Relaxed surfaces of Ni2VPb (Cmcm)

Miller indices refer to the conventional cell with roughly a = 3.6 Å, b = 41.4 Å, c = 3.5 Å. A slab's termination, or an adsorbate's site, needn't be the most stable one. Unless it was free, the lattice is the bulk crystal's, which may come from another functional.

A (010) slab (8 Ni, 4 Pb and 4 V atoms), relaxed in RPBE with the first 7 atoms held:
16
Lattice="3.6235 0 0 0 3.6126 0 0 0 33.0302" pbc="T T F"
Pb 0 0.903 5.995
Pb 1.812 2.709 8.342
Pb 0 0.903 11.158
Ni 1.812 0.903 13.314
Ni 0 2.709 13.316
V 0 0.903 15.131
V 1.812 2.709 15.084
Ni 1.812 0.903 16.943
Ni 0 2.709 16.936
Ni 0 0.903 18.73
Ni 1.812 2.709 18.732
V 0 2.709 20.522
V 1.812 0.903 20.615
Ni 0 0.903 22.356
Ni 1.812 2.709 22.36
Pb 0 2.709 24.492

A (010) slab with H added as an adsorbate (1 H, 32 Ni, 16 Pb and 16 V atoms), relaxed in RPBE with the first 28 atoms held:
65
Lattice="-7.247 0 0 -3.6235 -7.2252 0 0 0 33.0302" pbc="T T F"
Pb -7.247 -6.322 5.995
Pb -3.623 -6.322 5.995
Pb -7.247 -2.709 5.995
Pb -3.623 -2.709 5.995
Pb -9.059 -4.516 8.342
Pb -5.435 -4.516 8.342
Pb -5.435 -0.903 8.342
Pb -1.812 -0.903 8.342
Pb -7.247 -6.322 11.158
Pb -3.623 -6.322 11.158
Pb -7.247 -2.709 11.158
Pb -3.623 -2.709 11.158
Ni -9.059 -6.322 13.314
Ni -5.435 -6.322 13.314
Ni -7.247 -4.516 13.316
Ni -3.623 -4.516 13.316
Ni -5.435 -2.709 13.314
Ni -1.812 -2.709 13.314
Ni -7.247 -0.903 13.316
Ni -3.623 -0.903 13.316
V -7.247 -6.322 15.131
V -3.623 -6.322 15.131
V -9.059 -4.516 15.084
V -5.435 -4.516 15.084
V -7.247 -2.709 15.131
V -3.623 -2.709 15.131
V -5.435 -0.903 15.084
V -1.812 -0.903 15.084
Ni -9.059 -6.322 16.945
Ni -5.435 -6.322 16.945
Ni -7.247 -4.516 16.937
Ni -3.624 -4.516 16.937
Ni -5.435 -2.709 16.945
Ni -1.812 -2.71 16.945
Ni -7.247 -0.903 16.937
Ni -3.623 -0.903 16.937
Ni -7.248 -6.322 18.729
Ni -3.622 -6.322 18.729
Ni -9.059 -4.516 18.728
Ni -5.435 -4.517 18.727
Ni -7.247 -2.71 18.726
Ni -3.623 -2.709 18.726
Ni -5.435 -0.903 18.728
Ni -1.812 -0.901 18.727
V -7.25 -4.517 20.519
V -3.621 -4.517 20.519
V -7.244 -0.902 20.519
V -3.626 -0.902 20.519
V -9.059 -6.322 20.612
V -5.435 -6.322 20.612
V -5.435 -2.715 20.61
V -1.812 -2.704 20.61
Ni -7.236 -6.322 22.39
Ni -3.634 -6.322 22.39
Ni -9.059 -4.497 22.391
Ni -5.435 -4.52 22.358
Ni -7.247 -2.71 22.353
Ni -3.623 -2.709 22.353
Ni -5.435 -0.922 22.391
Ni -1.812 -0.899 22.358
H -9.059 -6.322 22.624
Pb -7.205 -4.476 24.519
Pb -3.665 -4.476 24.52
Pb -7.288 -0.943 24.52
Pb -3.582 -0.943 24.519

A (010) slab with OH added as an adsorbate (1 H, 32 Ni, 1 O, 16 Pb and 16 V atoms), relaxed in RPBE with the first 36 atoms held:
66
Lattice="-7.247 0 0 -3.6235 -7.2252 0 0 0 33.0302" pbc="T T F"
Pb -7.247 -4.516 6.058
Pb -3.623 -4.516 6.058
Pb -7.247 -0.903 6.058
Pb -3.623 -0.903 6.058
Ni -7.247 -6.322 8.195
Ni -3.623 -6.322 8.195
Ni -9.059 -4.516 8.191
Ni -5.435 -4.516 8.191
Ni -7.247 -2.709 8.195
Ni -3.623 -2.709 8.195
Ni -5.435 -0.903 8.191
Ni -1.812 -0.903 8.191
V -9.059 -6.322 9.956
V -5.435 -6.322 9.956
V -7.247 -4.516 10.002
V -3.623 -4.516 10.002
V -5.435 -2.709 9.956
V -1.812 -2.709 9.956
V -7.247 -0.903 10.002
V -3.623 -0.903 10.002
Ni -7.247 -6.322 11.807
Ni -3.623 -6.322 11.807
Ni -9.059 -4.516 11.806
Ni -5.435 -4.516 11.806
Ni -7.247 -2.709 11.807
Ni -3.623 -2.709 11.807
Ni -5.435 -0.903 11.806
Ni -1.812 -0.903 11.806
Ni -9.059 -6.322 13.596
Ni -5.435 -6.322 13.596
Ni -7.247 -4.516 13.595
Ni -3.623 -4.516 13.595
Ni -5.435 -2.709 13.596
Ni -1.812 -2.709 13.596
Ni -7.247 -0.903 13.595
Ni -3.623 -0.903 13.595
V -7.246 -6.322 15.407
V -3.624 -6.322 15.407
V -9.059 -4.518 15.449
V -7.247 -2.71 15.396
V -3.623 -2.71 15.396
V -5.435 -4.516 15.458
V -5.435 -0.902 15.45
V -1.812 -0.903 15.459
Ni -9.059 -6.323 17.229
Ni -5.435 -6.322 17.229
Ni -7.246 -4.517 17.224
Ni -3.624 -4.517 17.224
Ni -5.435 -2.706 17.22
Ni -1.812 -2.715 17.219
Ni -7.248 -0.904 17.225
Ni -3.623 -0.904 17.225
Pb -7.25 -6.322 19.388
Pb -3.62 -6.322 19.388
Pb -7.247 -2.712 19.382
Pb -3.623 -2.712 19.382
Pb -5.435 -4.47 22.033
Pb -1.812 -0.963 22.017
Pb -5.435 -0.918 22.135
Pb -9.059 -4.528 22.172
Pb -7.24 -2.703 24.401
Pb -3.631 -2.703 24.401
Pb -7.285 -6.345 24.63
Pb -3.586 -6.345 24.63
O -9.059 -6.176 26.277
H -9.059 -6.943 26.877

A (010) slab with OH added as an adsorbate (1 H, 32 Ni, 1 O, 16 Pb and 16 V atoms), relaxed in RPBE with the first 36 atoms held:
66
Lattice="-7.247 0 0 -3.6235 -7.2252 0 0 0 33.0302" pbc="T T F"
Pb -7.247 -4.516 6.058
Pb -3.623 -4.516 6.058
Pb -7.247 -0.903 6.058
Pb -3.623 -0.903 6.058
Ni -7.247 -6.322 8.195
Ni -3.623 -6.322 8.195
Ni -9.059 -4.516 8.191
Ni -5.435 -4.516 8.191
Ni -7.247 -2.709 8.195
Ni -3.623 -2.709 8.195
Ni -5.435 -0.903 8.191
Ni -1.812 -0.903 8.191
V -9.059 -6.322 9.956
V -5.435 -6.322 9.956
V -7.247 -4.516 10.002
V -3.623 -4.516 10.002
V -5.435 -2.709 9.956
V -1.812 -2.709 9.956
V -7.247 -0.903 10.002
V -3.623 -0.903 10.002
Ni -7.247 -6.322 11.807
Ni -3.623 -6.322 11.807
Ni -9.059 -4.516 11.806
Ni -5.435 -4.516 11.806
Ni -7.247 -2.709 11.807
Ni -3.623 -2.709 11.807
Ni -5.435 -0.903 11.806
Ni -1.812 -0.903 11.806
Ni -9.059 -6.322 13.596
Ni -5.435 -6.322 13.596
Ni -7.247 -4.516 13.595
Ni -3.623 -4.516 13.595
Ni -5.435 -2.709 13.596
Ni -1.812 -2.709 13.596
Ni -7.247 -0.903 13.595
Ni -3.623 -0.903 13.595
V -7.246 -6.321 15.399
V -3.625 -6.321 15.399
V -7.246 -2.711 15.399
V -3.625 -2.711 15.399
V -9.059 -4.516 15.453
V -5.435 -4.516 15.454
V -5.435 -0.901 15.458
V -1.812 -0.905 15.458
Ni -9.059 -6.319 17.223
Ni -5.435 -6.321 17.224
Ni -7.245 -4.516 17.221
Ni -3.625 -4.516 17.221
Ni -5.435 -2.711 17.224
Ni -1.812 -2.712 17.223
Ni -7.247 -0.903 17.225
Ni -3.623 -0.903 17.225
Pb -7.252 -6.327 19.382
Pb -3.619 -6.327 19.382
Pb -7.252 -2.704 19.382
Pb -3.619 -2.704 19.382
Pb -9.059 -4.516 22.078
Pb -5.435 -0.877 22.097
Pb -1.812 -0.929 22.097
Pb -5.435 -4.516 22.187
Pb -7.278 -6.315 24.512
Pb -3.593 -6.315 24.512
Pb -7.278 -2.716 24.512
Pb -3.593 -2.716 24.512
O -9.059 -4.516 25.656
H -9.059 -4.516 26.632
